Relaxed surfaces of CaTb3Y12N16 (R3m)

Miller indices refer to the conventional cell with roughly a = 13.9 Å, c = 8.5 Å. A slab's termination, or an adsorbate's site, needn't be the most stable one. Unless it was free, the lattice is the bulk crystal's, which may come from another functional.

A (02-21) slab (2 Ca, 32 N, 6 Tb and 24 Y atoms), relaxed in RPBE with the first 32 atoms held:
64
Lattice="9.9063 0 0 0.0009 9.9063 0 0 0 22.8867" pbc="T T F"
Ca 4.947 4.96 6.417
N 4.944 2.383 6.543
Y 2.48 2.485 6.523
Tb 7.424 2.483 6.508
Y 0.005 4.959 6.526
N 7.524 4.962 6.543
Y 2.484 7.423 6.526
Y 7.422 7.426 6.523
Y 0.005 9.902 6.526
Y 4.948 9.901 6.526
N 0.009 2.462 6.552
N 2.387 4.954 6.555
N 0.002 7.444 6.552
N 4.953 7.519 6.555
N 2.463 9.905 6.552
N 7.445 9.898 6.552
N 0.001 -0.001 8.856
Y 2.466 0.002 8.928
Y 0.002 2.468 8.932
N 2.47 2.477 8.924
Tb 4.948 2.484 8.916
N 7.437 2.469 8.931
N 0.007 4.953 8.924
Y 2.481 4.955 8.913
Tb 7.422 4.958 8.916
N 2.477 7.43 8.917
Y 4.952 7.426 8.913
N 7.43 7.437 8.924
Y 9.905 7.441 8.928
N 4.954 9.899 8.924
Y 7.439 9.905 8.932
N 4.946 4.96 8.994
Y 4.955 0.002 11.405
N 7.366 0.002 11.447
Ca 9.903 0.003 11.403
Y 2.464 2.469 11.412
Y 7.441 2.465 11.409
N 9.905 2.54 11.447
Y 4.952 4.955 11.396
Y 9.905 4.951 11.405
Tb 2.466 7.441 11.411
Y 7.438 7.443 11.412
N 2.54 0.009 11.46
N 4.953 2.48 11.466
N 2.48 4.948 11.463
N 7.427 4.953 11.466
N 4.959 7.427 11.463
N 9.898 7.366 11.46
Tb 2.471 0.008 13.826
N 4.965 0.002 13.812
Y 7.435 0.006 13.806
N 2.475 2.487 13.779
Y 4.959 2.481 13.808
N 7.428 2.478 13.777
Y 9.9 2.472 13.806
Y 2.479 4.947 13.812
Y 7.426 4.948 13.808
N 9.905 4.942 13.812
N 4.956 4.951 13.808
N 2.485 7.422 13.791
Y 4.96 7.428 13.812
N 7.42 7.432 13.779
Tb 9.899 7.436 13.826
N 9.895 0.011 13.891

A (02-21) slab (2 Ca, 32 N, 6 Tb and 24 Y atoms), relaxed in RPBE with the first 32 atoms held:
64
Lattice="9.9063 0 0 0.0009 9.9063 0 0 0 22.8867" pbc="T T F"
N 9.896 0.01 6.523
Tb 2.469 0.008 6.59
N 4.962 0.002 6.595
Y 7.436 0.005 6.604
N 2.478 2.486 6.629
Y 4.957 2.477 6.6
N 7.427 2.479 6.629
Y 9.902 2.47 6.604
Y 2.475 4.948 6.596
Y 7.43 4.95 6.6
N 9.905 4.944 6.595
N 4.955 4.952 6.6
N 2.487 7.42 6.618
Y 4.959 7.431 6.596
N 7.421 7.428 6.629
Tb 9.899 7.438 6.59
N 2.546 0.007 8.994
Y 4.955 0.002 8.988
N 7.362 0 8.986
Ca 9.902 0.005 8.991
N 0.001 2.545 8.986
Y 2.466 2.473 8.988
N 4.953 2.477 8.979
Y 7.438 2.468 8.985
N 2.477 4.946 8.986
Y 4.952 4.955 8.984
N 7.43 4.953 8.979
Y 9.905 4.951 8.988
Tb 2.469 7.438 8.991
N 4.96 7.43 8.986
Y 7.434 7.441 8.988
N 9.899 7.36 8.994
N 4.946 4.961 11.394
Y 2.468 0.001 11.466
Y 0.001 2.47 11.467
N 2.47 2.477 11.521
Tb 4.949 2.497 11.488
N 7.436 2.471 11.533
N 0.007 4.954 11.501
Y 2.494 4.955 11.488
Tb 7.41 4.957 11.488
N 2.477 7.43 11.526
Y 4.952 7.413 11.488
N 7.43 7.437 11.521
Y 9.906 7.438 11.466
N 4.953 9.9 11.501
Y 7.437 9.905 11.467
N 0.001 -0.001 11.576
N 4.942 2.387 13.864
N 0.01 2.463 13.857
Y 2.48 2.484 13.887
Tb 7.425 2.482 13.906
Y 0.006 4.961 13.877
N 2.392 4.955 13.85
N 7.52 4.964 13.864
N 0.003 7.443 13.854
Y 2.484 7.423 13.882
Y 7.423 7.427 13.887
N 4.952 7.515 13.85
Y 0.006 9.901 13.883
N 2.465 9.904 13.854
Y 4.947 9.901 13.877
N 7.444 9.897 13.857
Ca 4.946 4.961 14.003

A (02-21) slab with H added as an adsorbate (2 Ca, 1 H, 32 N, 6 Tb and 24 Y atoms), relaxed in RPBE with the first 32 atoms held:
65
Lattice="9.9063 0 0 0.0009 9.9063 0 0 0 22.8867" pbc="T T F"
Ca 4.947 4.96 6.417
N 4.944 2.383 6.543
Y 2.48 2.485 6.523
Tb 7.424 2.483 6.508
Y 0.005 4.959 6.526
N 7.524 4.962 6.543
Y 2.484 7.423 6.526
Y 7.422 7.426 6.523
Y 0.005 9.902 6.526
Y 4.948 9.901 6.526
N 0.009 2.462 6.552
N 2.387 4.954 6.555
N 0.002 7.444 6.552
N 4.953 7.519 6.555
N 2.463 9.905 6.552
N 7.445 9.898 6.552
N 0.001 -0.001 8.856
Y 2.466 0.002 8.928
Y 0.002 2.468 8.932
N 2.47 2.477 8.924
Tb 4.948 2.484 8.916
N 7.437 2.469 8.931
N 0.007 4.953 8.924
Y 2.481 4.955 8.913
Tb 7.422 4.958 8.916
N 2.477 7.43 8.917
Y 4.952 7.426 8.913
N 7.43 7.437 8.924
Y 9.905 7.441 8.928
N 4.954 9.899 8.924
Y 7.439 9.905 8.932
N 4.946 4.96 8.994
Y 4.955 0.002 11.382
Ca 9.904 0.003 11.43
Y 2.471 2.476 11.413
Y 7.434 2.473 11.411
Y 4.952 4.955 11.381
Y 9.905 4.951 11.382
Tb 2.474 7.433 11.411
Y 7.431 7.435 11.413
N 2.533 0.008 11.49
N 7.374 0.001 11.478
N 4.954 2.479 11.462
N 9.905 2.532 11.478
N 2.479 4.947 11.458
N 7.427 4.953 11.462
N 4.96 7.427 11.458
N 9.899 7.373 11.49
Tb 2.564 0.007 13.809
N 4.96 0.004 13.809
Y 7.342 0.005 13.79
N 2.479 2.492 13.778
Y 4.958 2.503 13.799
N 7.422 2.483 13.775
Y 9.902 2.564 13.79
Y 2.502 4.948 13.803
Y 7.404 4.948 13.799
N 9.902 4.945 13.809
N 4.954 4.952 13.801
Tb 9.9 7.342 13.809
N 2.488 7.418 13.789
Y 4.96 7.405 13.803
N 7.414 7.427 13.778
N 9.887 0.019 14.05
H 9.895 0.011 15.092

A (02-21) slab with H added as an adsorbate (2 Ca, 1 H, 32 N, 6 Tb and 24 Y atoms), relaxed in RPBE with the first 32 atoms held:
65
Lattice="9.9063 0 0 0.0009 9.9063 0 0 0 22.8867" pbc="T T F"
N 9.896 0.01 6.523
Tb 2.469 0.008 6.59
N 4.962 0.002 6.595
Y 7.436 0.005 6.604
N 2.478 2.486 6.629
Y 4.957 2.477 6.6
N 7.427 2.479 6.629
Y 9.902 2.47 6.604
Y 2.475 4.948 6.596
Y 7.43 4.95 6.6
N 9.905 4.944 6.595
N 4.955 4.952 6.6
N 2.487 7.42 6.618
Y 4.959 7.431 6.596
N 7.421 7.428 6.629
Tb 9.899 7.438 6.59
N 2.546 0.007 8.994
Y 4.955 0.002 8.988
N 7.362 0 8.986
Ca 9.902 0.005 8.991
N 0.001 2.545 8.986
Y 2.466 2.473 8.988
N 4.953 2.477 8.979
Y 7.438 2.468 8.985
N 2.477 4.946 8.986
Y 4.952 4.955 8.984
N 7.43 4.953 8.979
Y 9.905 4.951 8.988
Tb 2.469 7.438 8.991
N 4.96 7.43 8.986
Y 7.434 7.441 8.988
N 9.899 7.36 8.994
N 4.967 4.96 11.403
Y 7.438 9.905 11.438
Y 2.468 0.002 11.45
Y 0.009 2.466 11.466
N 2.471 2.479 11.512
Tb 4.945 2.49 11.482
N 7.436 2.477 11.548
Y 2.503 4.955 11.471
Tb 7.403 4.958 11.473
N 9.893 4.954 11.525
Y 0.006 7.442 11.464
N 2.479 7.427 11.518
Y 4.948 7.42 11.482
N 7.431 7.429 11.536
N 4.953 9.9 11.488
N 0.003 -0.001 11.566
N 2.398 4.956 13.829
N 0.004 7.441 13.849
N 4.956 7.518 13.843
N 2.466 9.905 13.838
N 7.443 9.899 13.836
N 4.946 2.386 13.856
Tb 7.421 2.374 13.881
N 0.012 2.468 13.852
Y 2.484 2.471 13.875
Y 0.087 4.959 13.85
Y 2.489 7.436 13.871
Y 7.419 7.532 13.86
Y 0.035 9.901 13.869
Y 4.917 9.901 13.861
Ca 4.883 4.96 13.961
N 7.47 4.97 13.976
H 7.408 4.96 15.016

A (02-21) slab with Cl added as an adsorbate (2 Ca, 1 Cl, 32 N, 6 Tb and 24 Y atoms), relaxed in RPBE with the first 32 atoms held:
65
Lattice="9.9063 0 0 0.0009 9.9063 0 0 0 22.8867" pbc="T T F"
N 9.896 0.01 6.523
Tb 2.469 0.008 6.59
N 4.962 0.002 6.595
Y 7.436 0.005 6.604
N 2.478 2.486 6.629
Y 4.957 2.477 6.6
N 7.427 2.479 6.629
Y 9.902 2.47 6.604
Y 2.475 4.948 6.596
Y 7.43 4.95 6.6
N 9.905 4.944 6.595
N 4.955 4.952 6.6
N 2.487 7.42 6.618
Y 4.959 7.431 6.596
N 7.421 7.428 6.629
Tb 9.899 7.438 6.59
N 2.546 0.007 8.994
Y 4.955 0.002 8.988
N 7.362 0 8.986
Ca 9.902 0.005 8.991
N 0.001 2.545 8.986
Y 2.466 2.473 8.988
N 4.953 2.477 8.979
Y 7.438 2.468 8.985
N 2.477 4.946 8.986
Y 4.952 4.955 8.984
N 7.43 4.953 8.979
Y 9.905 4.951 8.988
Tb 2.469 7.438 8.991
N 4.96 7.43 8.986
Y 7.434 7.441 8.988
N 9.899 7.36 8.994
N 7.434 2.473 11.435
N 4.946 4.961 11.395
Y 2.468 0.007 11.473
Y 7.436 0.028 11.488
N 2.467 2.478 11.511
Tb 4.98 2.495 11.506
Y 9.879 2.47 11.488
Y 2.495 4.949 11.497
Tb 7.412 4.926 11.506
N 0.007 4.954 11.505
N 2.477 7.43 11.521
Y 4.958 7.411 11.497
N 7.429 7.441 11.511
Y 9.9 7.438 11.473
N 4.954 9.9 11.505
N 9.905 0.001 11.583
N 4.894 2.375 13.837
N 0.023 2.463 13.847
N 7.532 5.014 13.836
N 7.445 9.886 13.848
Y 0.001 -0.001 13.905
Y 4.949 -0.001 13.904
Y 2.482 2.483 13.892
Y 0.001 4.956 13.905
N 2.392 4.963 13.852
N 0.012 7.447 13.85
Y 2.485 7.422 13.89
Y 7.424 7.424 13.892
N 4.944 7.515 13.851
N 2.461 9.896 13.85
Ca 4.961 4.947 14.08
Tb 7.423 2.483 14.185
Cl 7.223 2.691 16.792

A (02-21) slab with Cl added as an adsorbate (2 Ca, 1 Cl, 32 N, 6 Tb and 24 Y atoms), relaxed in RPBE with the first 32 atoms held:
65
Lattice="9.9063 0 0 0.0009 9.9063 0 0 0 22.8867" pbc="T T F"
N 9.896 0.01 6.523
Tb 2.469 0.008 6.59
N 4.962 0.002 6.595
Y 7.436 0.005 6.604
N 2.478 2.486 6.629
Y 4.957 2.477 6.6
N 7.427 2.479 6.629
Y 9.902 2.47 6.604
Y 2.475 4.948 6.596
Y 7.43 4.95 6.6
N 9.905 4.944 6.595
N 4.955 4.952 6.6
N 2.487 7.42 6.618
Y 4.959 7.431 6.596
N 7.421 7.428 6.629
Tb 9.899 7.438 6.59
N 2.546 0.007 8.994
Y 4.955 0.002 8.988
N 7.362 0 8.986
Ca 9.902 0.005 8.991
N 0.001 2.545 8.986
Y 2.466 2.473 8.988
N 4.953 2.477 8.979
Y 7.438 2.468 8.985
N 2.477 4.946 8.986
Y 4.952 4.955 8.984
N 7.43 4.953 8.979
Y 9.905 4.951 8.988
Tb 2.469 7.438 8.991
N 4.96 7.43 8.986
Y 7.434 7.441 8.988
N 9.899 7.36 8.994
N 4.948 4.959 11.395
Y 2.454 0.007 11.484
Y 7.45 0.014 11.474
N 2.488 2.477 11.51
Tb 4.972 2.491 11.508
N 7.444 2.463 11.499
Y 9.892 2.456 11.474
Tb 7.416 4.935 11.508
N 0.005 4.972 11.494
Y 2.494 4.955 11.489
N 2.473 7.434 11.525
Y 4.952 7.413 11.489
N 7.43 7.418 11.51
Y 9.9 7.453 11.484
N 4.936 9.902 11.494
N 9.898 0.009 11.584
N 0.097 2.542 13.762
N 2.403 4.967 13.844
N 4.94 7.504 13.844
N 7.365 9.809 13.762
N 4.973 2.385 13.877
Y 2.476 2.494 13.888
N 7.521 4.933 13.877
Y 0.014 4.951 13.882
Y 2.477 7.43 13.894
Y 7.413 7.431 13.888
N 0.004 7.466 13.863
N 2.442 9.903 13.863
Y 4.956 9.893 13.882
Y 9.887 0.019 14.016
Ca 4.95 4.957 14.021
Tb 7.441 2.465 14.08
Cl 8.618 1.288 16.385
